Relaxed structures from a DFT study of ring-C6 adsorbed on Al/Co-terminated CoAl(110)

They can include metastable forms and reference structures, such as a clean host or a free molecule. Learned potentials proposed many of the starting structures, and made any amorphous part.

A slab (Al32C6Co32), relaxed in rev-vdW-DF2 with the first 32 atoms held:
70
Lattice="9.8332 0 0 -3.2777 9.2708 0 0 0 20" pbc="T T F"
Al 0 0 6
Co 2.458 0 6
Al 4.917 0 6
Co 7.375 0 6
Co -0.819 2.318 6
Al 1.639 2.318 6
Co 4.097 2.318 6
Al 6.555 2.318 6
Al -1.639 4.635 6
Co 0.819 4.635 6
Al 3.278 4.635 6
Co 5.736 4.635 6
Co -2.458 6.953 6
Al 0 6.953 6
Co 2.458 6.953 6
Al 4.917 6.953 6
Co 0.819 1.159 8.007
Al 3.278 1.159 8.007
Co 5.736 1.159 8.007
Al 8.194 1.159 8.007
Al 0 3.477 8.007
Co 2.458 3.477 8.007
Al 4.917 3.477 8.007
Co 7.375 3.477 8.007
Co -0.819 5.794 8.007
Al 1.639 5.794 8.007
Co 4.097 5.794 8.007
Al 6.555 5.794 8.007
Al -1.639 8.112 8.007
Co 0.819 8.112 8.007
Al 3.278 8.112 8.007
Co 5.736 8.112 8.007
Co 9.001 2.3 9.946
Co 0.832 4.653 9.946
Co 2.442 0.009 10.035
Al 4.918 -0.001 10.012
Co 7.375 0.001 9.995
Al 1.663 2.301 10.02
Co 4.083 2.331 10.035
Al 6.55 2.32 10.03
Al 3.283 4.634 10.03
Co 5.75 4.623 10.035
Al 8.17 4.652 10.02
Co -2.442 6.944 10.035
Al -0.004 6.958 10.03
Co 2.458 6.953 9.995
Al 4.915 6.954 10.012
Al -3.274 9.266 10.03
Al 0 3.476 11.718
Co 5.723 1.146 11.947
Co 4.109 5.807 11.947
Co 0.827 8.128 11.947
Co 5.728 8.096 11.947
Co 0.805 1.088 12.095
Al 3.314 1.133 12.118
Al 8.158 1.108 12.085
Co 7.313 3.44 12.096
Co 2.52 3.514 12.096
Al 4.916 3.477 12.149
Al 1.675 5.845 12.085
Al 6.518 5.82 12.118
Co -0.806 5.865 12.095
Al -1.639 8.112 12.149
Al 3.277 8.112 12.157
C -0.118 2.058 13.475
C 1.141 2.671 13.474
C 8.536 2.891 13.475
C 1.296 4.062 13.475
C -1.142 4.282 13.473
C 0.117 4.895 13.475

A slab (Al32C6Co32), relaxed in rev-vdW-DF2 with the first 32 atoms held:
70
Lattice="9.8332 0 0 -3.2777 9.2708 0 0 0 20" pbc="T T F"
Al 0 0 6
Co 2.458 0 6
Al 4.917 0 6
Co 7.375 0 6
Co -0.819 2.318 6
Al 1.639 2.318 6
Co 4.097 2.318 6
Al 6.555 2.318 6
Al -1.639 4.635 6
Co 0.819 4.635 6
Al 3.278 4.635 6
Co 5.736 4.635 6
Co -2.458 6.953 6
Al 0 6.953 6
Co 2.458 6.953 6
Al 4.917 6.953 6
Co 0.819 1.159 8.007
Al 3.278 1.159 8.007
Co 5.736 1.159 8.007
Al 8.194 1.159 8.007
Al 0 3.477 8.007
Co 2.458 3.477 8.007
Al 4.917 3.477 8.007
Co 7.375 3.477 8.007
Co -0.819 5.794 8.007
Al 1.639 5.794 8.007
Co 4.097 5.794 8.007
Al 6.555 5.794 8.007
Al -1.639 8.112 8.007
Co 0.819 8.112 8.007
Al 3.278 8.112 8.007
Co 5.736 8.112 8.007
Co -0.8 2.374 9.948
Co 4.05 9.234 9.949
Co 2.45 0.014 10.021
Co 4.112 2.295 10.042
Al 6.527 2.338 10.024
Co 0.822 4.636 10.011
Al 3.283 4.632 10
Co 5.763 4.629 10.042
Al -1.628 4.661 10.009
Al -0.002 6.955 10.007
Co 2.459 6.95 10.011
Co 7.358 6.957 10.021
Al -3.257 9.256 10.007
Al 1.619 9.252 10.009
Al 1.644 2.315 10.054
Al 4.921 6.949 10.054
Al 8.169 1.177 11.675
Co 2.506 3.514 11.946
Co 4.078 5.737 11.947
Co -0.812 5.816 11.932
Co 0.802 8.098 11.932
Co 0.797 1.101 12.038
Co 5.783 8.152 12.038
Co 5.7 1.091 12.062
Co 7.427 3.534 12.06
Al 3.237 1.167 12.161
Al 0.095 3.503 12.196
Al 4.933 3.465 12.159
Al 1.634 5.798 12.167
Al 6.535 5.83 12.161
Al 3.285 8.015 12.195
Al -1.612 8.093 12.151
C 8.378 0.128 13.435
C 9.229 1.329 13.435
C 6.936 0.344 13.569
C 8.546 2.617 13.569
C 6.385 1.598 13.807
C 7.181 2.721 13.806
